Relaxed surfaces of KLa4Zn2GeAsO5 (P21/m)

Miller indices refer to the conventional cell with roughly a = 7.1 Å, b = 4.1 Å, c = 19.0 Å, beta = 97.1°. A slab's termination, or an adsorbate's site, needn't be the most stable one. Unless it was free, the lattice is the bulk crystal's, which may come from another functional.

A (001) slab (2 As, 2 Ge, 2 K, 8 La, 10 O and 4 Zn atoms), relaxed in r2SCAN:
28
Lattice="4.1038 0 0 0 7.1004 0 0 0 34.5329" pbc="T T F"
K 1.026 6.618 8.075
Zn 1.026 4.133 10.262
Zn 3.078 0.559 10.418
Ge 3.078 5.301 10.39
As 1.026 1.781 10.626
La 3.078 2.971 12.851
La 1.026 6.491 12.868
O 3.078 0.581 13.473
O 1.026 4.148 13.481
O 3.078 2.956 15.247
O 1.026 6.51 15.274
La 3.078 0.597 15.857
La 1.026 4.131 15.861
O 1.026 1.796 17.256
O 3.078 5.304 17.277
La 3.078 2.969 18.672
La 1.026 6.503 18.676
O 3.078 0.591 19.259
O 1.026 4.144 19.286
O 3.078 2.953 21.052
O 1.026 6.519 21.06
La 3.078 0.609 21.665
La 1.026 4.13 21.682
As 3.078 5.319 23.907
Ge 1.026 1.799 24.143
Zn 1.026 6.541 24.115
Zn 3.078 2.968 24.271
K 3.078 0.483 26.458

A (112) slab (8 As, 8 Ge, 8 K, 32 La, 40 O and 16 Zn atoms), relaxed in r2SCAN:
112
Lattice="8.201 0 0 2.0868 20.6034 0 0 0 28.676" pbc="T T F"
K 3.179 13.685 7.664
Zn 9.199 10.115 7.82
Zn 5.204 10.025 7.896
Ge 7.23 8.956 7.984
O 1.085 4.698 8.4
O 5.209 4.666 8.473
As 3.088 10.152 8.802
La 1.077 6.806 9.084
La 5.211 6.782 9.127
La 3.154 3.687 9.207
La 7.3 3.696 9.186
O 5.15 18.739 9.333
O 9.25 18.785 9.346
Ge 9.251 15.153 9.719
O 4.96 1.944 9.895
O 1.006 2.013 9.876
O 3.125 6.021 9.928
As 5.125 15.164 9.911
La 3.089 17.696 9.881
La 7.209 17.68 9.852
O 7.278 5.969 9.98
La 3.077 0.181 10.316
La 7.157 0.19 10.343
Zn 7.179 8.908 10.641
K 9.213 11.834 10.946
Zn 3.013 14.521 10.917
Zn 7.259 14.474 10.862
Zn 3.149 8.979 11.02
K 5.154 11.891 10.962
O 3.089 19.836 11.036
O 7.203 19.807 11.021
O 7.175 3.529 11.49
O 3.077 3.595 11.514
As 1.003 8.411 11.961
Ge 5.233 8.424 11.986
La 1.044 2.54 12.282
La 5.113 2.529 12.287
O 3.104 17.229 12.305
O 7.202 17.231 12.282
La 3.106 5.798 12.422
La 7.185 5.757 12.421
O 3.084 0.709 12.757
O 7.149 0.672 12.773
La 5.166 16.184 13.002
La 9.234 16.19 12.997
O 1.029 4.809 13.201
O 5.145 4.789 13.207
As 3.1 13.549 13.242
Ge 7.174 13.527 13.174
La 3.106 19.403 13.326
La 7.21 19.413 13.317
O 5.164 18.411 14.023
O 9.254 18.408 14.034
Zn 5.11 7.633 14.311
K 7.193 10.268 14.294
Zn 9.198 13.011 14.305
Zn 1.09 7.592 14.371
K 3.094 10.335 14.382
Zn 5.178 12.97 14.365
O 1.034 2.195 14.642
O 5.124 2.192 14.653
La 7.182 1.2 15.35
La 3.078 1.19 15.359
As 7.188 7.054 15.434
Ge 3.113 7.077 15.502
O 5.143 15.814 15.469
O 9.258 15.795 15.475
La 1.054 4.414 15.679
La 5.122 4.42 15.674
O 3.139 19.932 15.903
O 7.204 19.894 15.919
La 3.102 14.846 16.255
La 7.182 14.806 16.254
O 3.085 3.372 16.394
O 7.184 3.374 16.371
La 5.174 18.075 16.389
La 9.244 18.063 16.394
Ge 5.055 12.179 16.69
As 9.285 12.193 16.715
O 7.211 17.008 17.162
O 3.113 17.074 17.186
O 7.199 0.767 17.64
O 3.085 0.797 17.654
K 5.134 8.712 17.714
K 1.075 8.769 17.73
Zn 7.138 11.624 17.656
Zn 3.029 6.129 17.814
Zn 7.274 6.083 17.759
Zn 3.109 11.695 18.035
La 3.131 20.413 18.333
La 7.211 20.422 18.36
O 3.01 14.634 18.696
O 7.163 14.582 18.748
La 3.079 2.924 18.824
La 7.199 2.907 18.795
As 5.163 5.44 18.765
O 9.282 18.591 18.8
O 5.328 18.659 18.781
Ge 1.037 5.45 18.957
O 1.038 1.818 19.33
O 5.138 1.864 19.343
La 5.077 13.821 19.549
La 2.988 16.907 19.49
La 7.134 16.916 19.469
La 9.211 13.797 19.592
As 7.199 10.452 19.874
O 5.079 15.938 20.203
O 9.203 15.906 20.276
Ge 3.058 11.647 20.692
Zn 5.084 10.578 20.78
Zn 1.088 10.488 20.856
K 7.108 6.918 21.012

A (10-2) slab (4 As, 4 Ge, 4 K, 16 La, 20 O and 8 Zn atoms), relaxed in r2SCAN:
56
Lattice="4.1038 0 0 0 22.2909 0 0 0 26.6313" pbc="T T F"
As 3.078 10.15 7.989
O 3.078 13.757 8.085
O 1.026 20.369 8.319
K 3.078 6.667 8.42
La 1.026 12.613 8.407
Zn 1.026 3.462 8.502
Zn 1.026 9.275 8.913
La 3.078 19.273 8.917
Ge 3.078 2.661 8.984
La 1.026 0.066 9.299
O 1.026 17.453 9.293
La 3.078 15.597 9.398
O 1.026 14.519 9.912
O 3.078 21.416 10.074
O 1.026 11.751 10.716
Ge 1.026 7.891 10.941
La 3.078 10.601 11.241
O 3.078 18.74 11.159
Zn 3.078 1.843 11.339
K 1.026 4.568 11.723
La 1.026 17.588 11.731
Zn 3.078 7.238 11.911
O 3.078 15.675 11.877
La 1.026 13.725 12.103
As 1.026 1.147 12.471
La 3.078 20.763 12.458
O 3.078 12.621 12.631
O 1.026 19.671 13.024
O 3.078 9.79 13.607
O 1.026 16.84 14
As 3.078 6.023 14.16
La 1.026 8.698 14.173
La 3.078 15.736 14.528
Zn 1.026 22.223 14.72
O 1.026 13.786 14.754
K 3.078 2.602 14.908
La 3.078 11.872 14.9
Zn 1.026 5.327 15.292
La 1.026 18.86 15.39
O 1.026 10.721 15.473
Ge 3.078 21.57 15.69
O 3.078 17.71 15.915
O 1.026 8.045 16.558
O 3.078 14.942 16.719
La 1.026 13.864 17.233
La 3.078 7.104 17.332
O 3.078 12.008 17.339
Ge 1.026 4.509 17.647
La 1.026 10.188 17.715
Zn 3.078 20.185 17.719
Zn 3.078 3.708 18.13
K 1.026 0.503 18.212
La 3.078 16.848 18.225
O 3.078 9.091 18.312
O 1.026 15.704 18.547
As 1.026 19.311 18.643

A (013) slab (6 As, 6 Ge, 6 K, 24 La, 30 O and 12 Zn atoms), relaxed in r2SCAN with the first 34 atoms held:
84
Lattice="7.1004 0 0 -2.3334 22.5303 0 0 0 26.1413" pbc="T T F"
O 6.498 2.229 11.105
La 4.127 9.85 11.178
La 2.954 6.216 11.257
La 4.146 2.753 11.447
La 0.64 21.65 11.527
O 0.602 6.741 11.599
Zn 1.845 18.446 11.886
As -0.55 18.543 11.95
O -1.723 22.148 11.851
O 1.745 3.927 12.213
K 0.62 15.199 12.218
Ge 1.804 11.831 12.47
Zn -0.536 11.928 12.534
O 2.981 8.206 12.555
O 2.967 1.138 12.843
La 0.611 8.744 12.906
La 6.517 5.111 12.985
La 0.583 1.617 13.156
La 4.156 20.513 13.235
O 4.134 5.589 13.298
Zn 5.303 17.33 13.608
O 1.786 21.052 13.586
Ge 2.963 17.427 13.671
O 5.355 2.801 13.928
K 4.147 14.058 13.923
As 5.317 10.714 14.192
O -0.61 7.11 14.29
Zn 2.922 10.812 14.255
O 4.165 22.517 14.542
La 4.127 7.607 14.614
La 2.954 3.974 14.694
La 4.146 0.511 14.884
O 0.602 4.498 15.036
La 0.64 19.408 14.964
La 2.463 8.028 8.141
O 0.368 8.776 8.24
La 2.796 1.372 8.27
K 0.812 17.308 8.32
As -0.653 21.007 8.331
Ge 1.933 14.122 8.485
O 0.669 1.822 8.603
Zn 1.609 20.531 8.587
O 1.514 6.157 9.061
Zn -0.197 13.927 9.345
O 2.607 9.907 9.407
O 2.924 3.207 9.505
La 0.554 10.78 9.481
La -0.665 7.17 9.717
La 6.543 0.217 9.837
O 4.094 7.644 9.791
La 0.675 3.804 9.921
Zn -1.648 19.55 10.037
O 4.139 0.732 10.091
Ge 3.076 19.614 10.12
K 4.201 16.211 10.267
Zn 2.754 13.1 10.542
O 5.594 4.96 10.718
As 5.242 12.883 10.732
O -0.672 9.239 10.938
O -1.661 20.019 15.204
O 1.506 1.768 15.423
As -0.475 16.374 15.409
Zn 2.013 16.158 15.599
K 0.566 13.047 15.874
Ge 1.691 9.644 16.021
O 2.961 5.995 16.05
Zn -0.686 9.708 16.104
La 6.426 2.923 16.221
La 0.558 6.51 16.304
O 0.673 21.614 16.35
La -1.669 22.088 16.424
O 4.177 3.52 16.637
La 4.213 18.477 16.66
O 2.161 19.351 16.734
Zn 4.965 15.33 16.796
O 5.587 0.57 17.08
O 6.432 4.905 17.538
Zn 3.158 8.727 17.554
Ge 2.834 15.136 17.657
As 5.42 8.25 17.81
K 3.955 11.95 17.821
La 4.305 5.355 17.872
O 4.399 20.482 17.901
La 2.304 21.229 18.001

A (214) slab (10 As, 10 Ge, 10 K, 40 La, 50 O and 20 Zn atoms), relaxed in r2SCAN with the first 52 atoms held:
140
Lattice="10.8527 0 0 0.035 22.6364 0 0 0 27.1922" pbc="T T F"
La 6.602 4.147 11.521
As 9.737 20.328 11.541
O 4.279 3.407 11.57
Zn 7.369 20.015 11.812
O 8.945 5.547 11.935
K 8.95 16.885 11.931
Zn 10.456 13.789 11.967
La 0.404 6.986 12.332
O 2.732 7.739 12.296
Ge 8.173 13.412 12.314
O 3.481 0.696 12.43
O 7.392 9.686 12.524
La 9.693 10.47 12.472
La 1.214 22.549 12.482
La 10.468 3.396 12.622
Ge 2.734 19.606 12.64
O 8.141 2.643 12.658
O 1.928 4.835 13.019
K 1.957 16.133 13.023
Zn 0.451 19.23 12.987
Zn 3.539 13.003 13.142
La 4.27 6.235 13.433
O 6.594 6.975 13.384
As 1.171 12.691 13.413
O 0.386 8.988 13.634
La 2.737 9.73 13.623
La 5.067 21.806 13.569
O 7.417 22.548 13.558
O 1.175 1.924 13.809
La 3.499 2.664 13.759
As 6.633 18.845 13.779
Zn 4.265 18.532 14.05
O 5.841 4.064 14.173
Zn 7.353 12.305 14.206
K 5.847 15.402 14.169
O 10.481 6.256 14.534
La 8.153 5.503 14.57
Ge 5.069 11.929 14.552
La 6.589 8.987 14.71
La 8.963 21.065 14.72
O 0.412 21.849 14.668
O 4.288 8.203 14.762
O 5.037 1.16 14.896
La 7.365 1.913 14.86
Ge 10.483 18.123 14.878
Zn 8.2 17.747 15.225
O 9.677 3.352 15.257
K 9.706 14.65 15.261
Zn 0.435 11.52 15.38
O 3.49 5.492 15.622
La 1.167 4.752 15.671
As 8.92 11.208 15.651
Ge 9.065 0.156 7.771
O 9.251 10.478 7.891
La 7.603 2.864 8.148
La 7.248 9.477 8.099
K 7.876 19.06 8.061
O 9.677 3.62 8.181
As 7.08 15.791 8.611
Zn 7.066 22.061 8.61
O 8.518 7.79 8.854
Zn 9.335 15.759 8.86
La 0.451 2.105 9.109
La 10.722 9.013 9.143
O 2.085 9.869 9.118
La 9.062 12.432 9.1
O 2.673 2.865 9.293
O 7.101 11.404 9.336
As 1.936 21.989 9.277
Zn 10.378 21.552 9.442
O 7.473 4.746 9.45
La 9.648 5.51 9.479
K 1.15 18.59 9.518
Ge 0.407 14.893 9.837
Zn 2.685 15.036 9.829
O 1.148 6.952 9.902
O 5.863 8.998 9.962
La 4.198 1.388 10.238
O 6.582 2.156 10.152
La 3.538 8.293 10.23
La 2.046 11.768 10.293
Ge 5.803 21.065 10.33
O 10.637 11.113 10.352
O 0.375 4.097 10.533
La 2.666 4.769 10.579
K 5.063 17.666 10.639
Zn 3.461 20.753 10.648
Zn 6.794 14.525 10.653
O 4.794 6.242 11.021
As 4.389 14.131 11.107
La 7.387 7.634 11.235
O 10.461 1.41 11.332
O 9.73 8.469 11.258
La 5.919 11.15 11.316
La 8.151 0.661 11.362
O 3.589 10.387 11.456
O 4.214 21.148 15.736
La 10.47 8.238 15.83
O 8.891 0.43 15.934
O 8.16 7.489 15.86
La 1.885 20.385 15.876
La 0.381 1.265 15.958
As 3.415 17.405 16.085
O 2.975 2.657 16.172
Zn 4.343 10.782 16.544
Zn 1.01 17.01 16.539
La 5.102 4.13 16.613
K 2.741 13.869 16.553
O 7.394 4.802 16.659
O 8.02 20.422 16.841
Ge 2.001 10.47 16.862
La 5.757 19.767 16.899
La 4.231 0.606 16.962
O 1.187 6.743 17.04
La 3.57 7.511 16.954
O 1.941 22.537 17.23
O 6.621 1.947 17.29
Zn 5.119 16.499 17.363
Ge 7.396 16.642 17.355
La 8.974 3.389 17.713
O 0.296 4.153 17.742
K 6.653 12.945 17.674
Zn 8.278 9.984 17.75
O 5.096 6.034 17.899
As 5.867 9.546 17.915
O 0.702 20.131 17.857
La 7.934 22.523 18.049
La 7.318 6.794 18.083
La 9.595 19.104 18.092
O 5.718 21.666 18.074
O 10.103 1.109 18.338
Zn 9.322 15.776 18.332
Zn 0.737 9.474 18.582
As 0.724 15.745 18.582
O 8.944 5.279 19.011
La 0.166 6.035 19.044
K 10.78 12.476 19.131
La 0.556 22.058 19.093
O 9.406 21.057 19.301
Ge 9.556 8.743 19.421

A (110) slab (6 As, 6 Ge, 6 K, 24 La, 30 O and 12 Zn atoms), relaxed in r2SCAN with the first 34 atoms held:
84
Lattice="8.201 0 0 -2.0202 18.9053 0 0 0 27.8293" pbc="T T F"
As -0.99 12.039 11.728
Ge 3.079 12.046 11.71
O -1.023 18.799 12.127
O 3.13 18.792 12.156
Ge 1.048 6.64 12.573
As 5.117 6.646 12.555
Zn 1.084 11.849 12.917
Zn 5.105 11.858 12.871
O 5.169 14.925 13.098
O 1.033 14.957 13.079
La 1.056 17.327 13.239
La 5.146 17.309 13.232
O 3.066 1.802 13.442
O 7.182 1.837 13.454
La 3.06 4.207 13.588
La 7.19 4.225 13.606
K 3.077 9.222 13.908
K 7.198 9.245 13.921
La 3.085 14.242 14.223
La -0.986 14.259 14.242
O 3.092 16.629 14.375
O -0.992 16.665 14.387
La 1.017 1.14 14.59
La 5.129 1.158 14.597
O 5.106 3.541 14.731
O 1.041 3.51 14.75
Zn 0.989 6.617 14.913
Zn 5.17 6.608 14.958
Ge 1.026 11.827 15.256
As 5.158 11.82 15.274
O 1.076 18.572 15.703
O 5.125 18.58 15.673
As 3.063 6.427 16.102
Ge 7.196 6.42 16.12
Zn 5.125 7.057 7.903
Zn 1.034 7.078 7.994
Ge 3.091 6.324 8.612
As 7.157 7.254 8.947
O 5.17 18.714 9.321
O -0.992 15.194 9.858
O 3.102 15.233 9.85
La -1.172 17.484 9.962
La 3.283 17.514 9.966
O 5.033 2.143 10.082
O 1.116 2.179 10.129
La 5.091 4.368 10.13
La 1.058 4.407 10.169
K 1.027 9.766 10.225
K 5.121 9.763 10.178
La 5.141 14.346 10.737
La 1.07 14.482 10.691
O 1.055 17.154 10.81
La 7.184 1.45 11.015
O 5.152 16.688 11.045
O 7.153 3.886 11.135
La 3.075 1.404 11.16
Zn 3.044 6.834 11.206
O 3.104 3.821 11.267
Zn 7.213 6.911 11.408
Zn 3.062 11.555 16.422
Zn -0.971 11.633 16.623
O -1.03 14.646 16.562
O 3.122 14.58 16.694
La -1.001 17.063 16.669
O 5.123 1.779 16.784
La 3.091 17.017 16.815
O 1.018 1.312 17.019
La 1.004 3.985 17.138
La 5.134 4.12 17.093
K 1.047 8.7 17.605
K 5.154 8.703 17.651
La 1.016 14.06 17.66
La 5.184 14.098 17.699
O 0.957 16.288 17.7
O 5.242 16.324 17.747
La 3.246 0.983 17.867
La 6.991 0.953 17.863
O 7.173 3.234 17.979
O 3.065 3.272 17.972
O 3.085 18.657 18.508
As 3.118 11.212 18.883
Ge -1.017 12.142 19.217
Zn 1.04 11.388 19.835
Zn 5.15 11.41 19.926

A (111) slab (6 As, 6 Ge, 6 K, 24 La, 30 O and 12 Zn atoms), relaxed in r2SCAN with the first 40 atoms held:
84
Lattice="8.201 0 0 0.0333 19.4507 0 0 0 28.4189" pbc="T T F"
La 3.121 15.039 12
La 7.192 15.025 11.979
O 1.035 2.106 12.408
O 5.119 2.073 12.39
Ge 3.102 6.989 12.418
As 7.17 6.999 12.401
As 1.064 12.452 12.571
Ge 5.133 12.462 12.554
O 7.199 17.345 12.564
O 3.115 17.377 12.582
La 1.042 4.426 12.993
La 5.113 4.412 12.972
La 3.071 1.213 13.398
La 7.183 1.229 13.408
Zn 3.138 12.048 13.705
Zn 7.158 12.065 13.662
O 3.095 3.514 13.987
O 7.159 3.549 13.975
K 1.05 9.304 14.218
K 5.131 9.284 14.201
O 1.031 19.026 14.196
O 5.183 19.013 14.223
O 7.223 15.04 14.444
O 3.086 15.074 14.431
Zn 3.043 6.54 14.714
Zn 7.224 6.523 14.757
La 3.11 17.375 15.021
La 7.199 17.359 15.01
La 1.068 14.177 15.447
La 5.138 14.162 15.426
O 3.066 1.211 15.837
As 5.117 6.136 15.848
O 7.182 1.244 15.855
Ge 1.048 6.126 15.865
Ge 3.079 11.6 16.001
As 7.211 11.59 16.017
O 1.062 16.515 16.029
O 5.146 16.483 16.011
La 3.06 3.549 16.418
La 7.19 3.564 16.44
Zn 7.141 8.127 7.934
Zn 3.077 8.14 8.007
Ge 5.116 7.191 8.402
As 0.99 8.237 8.962
O 7.127 2.872 9.218
O 3.037 2.897 9.252
La 7.125 5.058 9.615
La 3.055 5.095 9.656
La 0.959 1.978 10.107
La 5.041 1.973 10.088
O 0.965 4.371 10.548
O 5.103 4.336 10.58
K 7.189 10.509 10.635
K 3.074 10.475 10.676
O 3.131 0.37 11.009
O 7.298 0.354 11.036
Zn 5.089 7.352 11.059
O 1.057 15.925 11.234
O 5.151 15.965 11.22
Zn 1.064 7.444 11.306
La 1.043 18.14 11.731
La 5.155 18.155 11.738
La 1.026 0.433 16.681
La 5.138 0.449 16.688
Zn 5.117 11.144 17.113
O 1.029 2.624 17.198
O 5.124 2.663 17.185
Zn 1.091 11.236 17.36
O 3.05 18.219 17.409
O 7.084 18.234 17.383
K 3.107 8.114 17.743
K 7.192 8.08 17.784
O 1.078 14.252 17.838
O 5.216 14.217 17.871
La 1.14 16.615 18.331
La 5.222 16.61 18.312
La 3.126 13.493 18.762
La 7.257 13.53 18.804
O 3.143 15.691 19.167
O 7.254 15.717 19.201
As 5.191 10.352 19.457
Ge 1.065 11.398 20.017
Zn 3.104 10.449 20.411
Zn 7.241 10.462 20.485

A (213) slab (10 As, 10 Ge, 10 K, 40 La, 50 O and 20 Zn atoms), relaxed in r2SCAN with the first 56 atoms held:
140
Lattice="10.8527 0 0 -3.0686 21.2713 0 0 0 29.0785" pbc="T T F"
As 2.713 8.176 12.3
Zn 5.807 14.052 12.319
La -1.911 20.121 12.49
O 1.954 17.416 12.583
O 6.614 19.376 12.605
O 3.47 0.323 12.734
La -0.347 16.642 12.718
La 4.279 5.254 12.82
K 7.389 10.952 12.766
O 8.136 2.49 12.871
O 1.928 4.517 12.909
La 5.812 1.758 12.998
Zn 8.895 7.876 13.128
Ge 1.173 13.732 13.184
Ge 6.611 7.539 13.512
Zn -1.11 13.395 13.569
La 1.972 19.513 13.698
O 5.856 16.754 13.788
O -0.352 18.782 13.825
K 0.395 10.319 13.931
La 3.505 16.017 13.877
La 8.131 4.629 13.979
O 4.315 20.948 13.962
O 1.17 1.895 14.091
O 5.83 3.856 14.113
La 9.695 1.15 14.207
Zn 1.977 7.219 14.378
As 5.071 13.095 14.397
As -0.391 6.937 14.681
Zn 2.703 12.813 14.7
La 5.838 18.882 14.872
O -1.15 16.176 14.965
O 3.511 18.137 14.987
K 4.285 9.713 15.148
La 7.402 15.403 15.099
O -2.703 20.355 15.116
La 1.176 4.014 15.202
O 5.032 1.25 15.253
O 9.677 3.277 15.29
La 2.709 0.519 15.38
Zn 5.791 6.637 15.51
Ge 8.922 12.493 15.566
Ge 3.508 6.299 15.894
Zn 6.639 12.155 15.951
La -1.132 18.274 16.08
O 2.752 15.515 16.17
O 7.397 17.542 16.207
K 8.145 9.08 16.312
La 0.401 14.778 16.259
O 1.211 19.709 16.344
La 5.028 3.39 16.361
O 8.919 0.656 16.473
O 2.727 2.616 16.495
La 3.523 21.182 16.588
Zn 9.726 5.98 16.76
As 1.968 11.856 16.779
Ge 7.5 16.513 7.999
La 6.15 19.335 8.1
O -2.617 20.012 8.085
K 6.281 12.741 8.734
Zn 5.484 15.811 8.895
La -1.051 18.434 9.109
O 9.135 0.125 9.232
O 1.186 19.162 9.241
La 0.579 0.683 9.28
O 7.341 4.198 9.453
O 3.022 1.841 9.608
As 5.458 9.548 9.644
As 0.379 15.719 9.568
La 5.09 3.346 9.723
Zn -2.045 15.365 9.741
Zn 7.718 9.525 9.841
O 5.109 18.732 10.105
K -0.419 12.392 10.169
La 2.703 17.825 10.328
O -1.109 20.512 10.339
La 1.163 21.199 10.337
La 7.236 6.272 10.401
O 6.333 1.556 10.609
La 8.799 2.897 10.646
O 0.235 3.621 10.6
O 5.18 5.447 10.688
Ge 4.249 14.971 10.737
Ge -1.216 8.658 10.824
Zn 1.049 8.897 10.88
Zn 1.9 14.656 11.082
K 3.473 11.608 11.416
O -1.925 17.981 11.4
La 5.077 20.715 11.354
La 6.647 17.274 11.496
O 2.831 19.928 11.527
O 10.638 0.805 11.632
La 0.297 5.662 11.602
O 8.884 5.062 11.743
Zn 5.125 8.491 11.809
La 1.973 2.382 11.877
O 4.242 3.128 11.863
As 8.168 14.329 11.931
As 7.365 5.703 17.148
O 0.439 16.904 17.215
La 2.708 17.65 17.201
Zn -0.444 11.54 17.27
O 6.649 14.97 17.335
O 4.896 19.226 17.447
La 4.383 14.37 17.476
O 1.85 0.103 17.552
La 8.886 2.757 17.582
O 6.606 2.051 17.679
K 1.208 8.424 17.662
La 7.388 20.588 17.725
Zn 2.781 5.376 17.996
Zn 3.632 11.134 18.199
Ge 0.431 5.061 18.342
Ge 5.897 11.374 18.254
O -0.5 14.584 18.391
La 6.734 17.135 18.432
O 4.445 16.411 18.479
O -1.653 18.476 18.469
La 8.297 13.76 18.677
La 0.449 20.104 18.742
O 2.721 20.791 18.739
La 1.978 2.206 18.751
K 5.099 7.64 18.909
O 10.424 1.3 18.973
Zn 7.816 10.507 19.237
Zn 6.726 4.667 19.337
As -0.778 10.483 19.435
La -0.41 16.686 19.355
As 4.301 4.313 19.511
O 1.659 18.191 19.47
O 8.192 15.833 19.626
O 3.495 0.87 19.837
La 4.101 19.349 19.799
O 6.398 19.907 19.846
La 5.732 1.598 19.97
Zn 10.049 4.22 20.183
K 9.252 7.291 20.344
O 7.298 0.02 20.994
La 9.383 0.697 20.978
Ge 8.033 3.519 21.079

A (21-5) slab (10 As, 10 Ge, 10 K, 40 La, 50 O and 20 Zn atoms), relaxed in r2SCAN with the first 56 atoms held:
140
Lattice="10.8527 0 0 4.6608 22.1811 0 0 0 28.2493" pbc="T T F"
Zn 3.519 8.815 11.877
O 14.344 20.573 11.946
La 10.486 17.858 12.068
O 10.476 5.454 12.346
As 12.004 8.931 12.274
O 0.366 1.049 12.391
La 6.592 2.737 12.434
K 2.723 12.164 12.413
La 9.701 21.582 12.388
Ge 4.257 15.358 12.522
O 5.836 18.835 12.52
La 5.821 6.47 12.767
O 1.929 3.688 12.884
Zn 7.333 9.489 12.956
Zn 12.826 15.515 13.009
O 7.378 21.316 13.081
La 14.338 18.534 13.198
O 3.47 6.169 13.446
Ge 5.05 9.646 13.443
La 8.907 0.085 13.531
O 4.28 1.774 13.574
La 10.458 3.422 13.577
K 6.583 12.84 13.552
O 9.683 19.55 13.619
As 8.155 16.073 13.691
La 9.673 7.146 13.897
O 5.815 4.431 14.019
Zn 5.787 16.189 14.089
Zn 11.268 10.226 14.161
O 11.24 21.984 14.23
La 7.382 19.269 14.352
O 7.372 6.865 14.63
As 8.9 10.342 14.558
La 1.937 0.812 14.672
O 8.115 2.461 14.675
La 3.488 4.149 14.718
K 10.473 13.575 14.697
Ge 12.006 16.769 14.806
O 13.585 20.246 14.804
La 2.718 7.881 15.051
O 9.678 5.099 15.168
Zn 4.229 10.9 15.24
Zn 9.723 16.927 15.293
O 10.466 0.547 15.365
La 11.234 19.945 15.482
O 11.219 7.58 15.73
Ge 12.799 11.057 15.727
La 5.803 1.497 15.815
K 3.479 14.251 15.836
O 1.176 3.185 15.858
La 7.354 4.834 15.861
O 6.58 20.961 15.903
As 5.052 17.485 15.975
La 6.57 8.557 16.181
O 2.712 5.843 16.303
Zn 13.536 17.601 16.373
La 4.565 19.379 8.166
La 1.017 3.727 8.398
Ge 10.969 6.727 8.476
K 12.737 10.096 8.51
As 3.318 13.188 8.614
O 13.295 18.764 8.573
Zn 2.399 6.924 8.726
O 9.808 3.404 9.074
Zn 6.8 7.134 9.22
O 4.707 17.396 9.319
La 8.731 19.894 9.35
O 14.84 21.253 9.271
La 5.032 4.452 9.529
O 6.481 19.491 9.474
O 1.189 1.83 9.584
Zn 12.277 13.627 9.747
La 13.501 16.734 9.708
K 5.839 10.651 9.811
O 2.735 4.16 10.01
As 4.331 7.512 9.958
La 9.843 1.443 10.325
Ge 7.08 13.906 10.296
La 12.778 20.415 10.304
Zn 4.726 14.063 10.384
La 8.933 5.107 10.452
Zn 10.491 8.09 10.472
O 8.686 17.982 10.529
O 8.115 21.703 10.488
O 5.018 2.532 10.639
La 6.511 17.234 10.814
O 10.512 20.016 10.799
Ge 8.13 8.238 11.027
O 6.556 4.811 11.183
K 9.588 11.419 11.174
La 2.807 2.059 11.277
La 5.828 20.978 11.313
O 7.66 0.427 11.442
As 11.129 14.701 11.424
O 12.765 18.203 11.393
La 1.899 5.757 11.683
Zn 8.736 14.807 11.66
O 8.921 3.101 11.791
O 3.473 1.134 16.458
Zn 8.319 11.609 16.589
La 15.157 20.658 16.567
O 4.735 3.807 16.807
As 5.926 11.715 16.825
La 11.227 5.437 16.936
O 4.29 8.212 16.857
La 9.588 2.175 16.973
K 7.467 14.996 17.075
O 10.5 21.604 17.066
Ge 8.925 18.178 17.222
O 6.544 6.4 17.45
La 10.544 9.181 17.435
O 7.377 1.702 17.61
O 8.37 8.433 17.72
O 8.94 4.713 17.762
Zn 6.565 18.325 17.777
La 8.122 21.309 17.797
La 2.551 2.791 17.924
La 4.278 6 17.945
Zn 12.33 12.353 17.865
Ge 9.976 12.509 17.953
O 9.659 0.074 18.24
As 12.724 18.903 18.291
K 11.216 15.765 18.438
La 3.554 9.682 18.542
Zn 4.778 12.788 18.502
O 11.206 2.404 18.666
La 12.023 21.963 18.72
O 10.575 6.924 18.775
La 8.324 6.521 18.9
O 12.348 9.019 18.931
O 2.216 5.162 18.978
Zn 10.255 19.281 19.029
O 2.587 0.83 19.175
Zn 14.656 19.491 19.523
As 2.884 13.227 19.635
O 3.76 7.651 19.676
K 4.318 16.319 19.739
Ge 6.087 19.688 19.773
La 0.524 0.507 19.852
La 1.638 7.036 20.083

A (011) slab (6 As, 6 Ge, 6 K, 24 La, 30 O and 12 Zn atoms), relaxed in r2SCAN with the first 31 atoms held:
84
Lattice="7.1004 0 0 -2.3334 19.3103 0 0 0 27.3724" pbc="T T F"
La 1.813 17.726 11.532
K 0.62 9.449 11.832
O -0.588 19.095 11.83
La 6.517 1.166 12.13
O 4.134 1.725 12.252
Zn 5.303 11.934 12.372
Ge 2.963 12.047 12.397
O 6.49 3.499 12.638
La 4.127 4.079 12.764
La 0.64 14.359 12.9
O -1.723 14.939 13.026
Ge 1.804 6.391 13.267
Zn -0.536 6.504 13.291
O 0.633 16.713 13.412
La -1.75 17.272 13.533
K 4.147 8.989 13.832
O 3.022 18.653 13.834
La 2.954 0.712 14.132
O 0.602 1.324 14.265
Zn 1.845 11.492 14.376
As -0.55 11.606 14.401
O 2.981 3.033 14.636
La 0.611 3.662 14.773
La 4.156 13.904 14.901
O 1.786 14.533 15.038
As 5.317 5.96 15.273
Zn 2.922 6.074 15.298
O 4.165 16.242 15.409
La 1.813 16.854 15.542
K 0.62 8.577 15.842
O -0.588 18.223 15.84
K 0.879 10.344 7.382
Ge 2.749 13.049 7.926
O 4.117 2.599 8.351
O 1.216 0.526 8.457
La 6.444 1.855 8.522
Zn 4.921 12.681 8.612
Ge 2.061 7.359 8.742
La 4.2 4.778 8.809
O 6.342 4.186 8.988
La 0.63 15.253 9.019
O -1.528 15.698 9.372
Zn -0.116 7.346 9.521
O 0.704 17.445 9.546
K 4.253 9.732 9.622
La -1.605 18.047 9.742
La 2.922 1.515 10.001
O 5.601 0.288 10.063
Zn 2.025 12.291 10.139
As -0.496 12.374 10.331
O 0.686 2.273 10.461
O 3.043 3.96 10.64
La 0.634 4.513 10.79
La 4.158 14.773 10.916
Zn 2.77 7.031 11.09
O 1.771 15.325 11.078
As 5.294 6.927 11.22
O 4.119 17.058 11.542
La 6.491 0.304 16.021
O 4.147 0.808 16.207
Zn 5.434 11.043 16.501
Ge 3.039 11.115 16.496
O 6.497 2.597 16.616
La 4.125 3.235 16.76
La 0.617 13.561 16.937
O 5.344 14.127 17.003
Ge 1.725 5.539 17.358
La -1.849 16.509 17.437
Zn -0.663 5.647 17.465
O 0.51 15.999 17.537
O 2.892 17.565 17.657
La 0.456 19.251 17.824
O 0.578 0.376 18.125
Zn 1.506 10.714 18.221
O 2.742 2.124 18.273
K 4.335 8.229 18.449
La 0.566 2.716 18.62
As -0.72 10.937 18.747
O 2.064 13.937 18.701
La 4.214 13.178 18.795
Zn 3.262 5.195 19.093
La 2.137 16.115 19.239
O 4.286 15.451 19.324
As 5.485 4.79 19.523
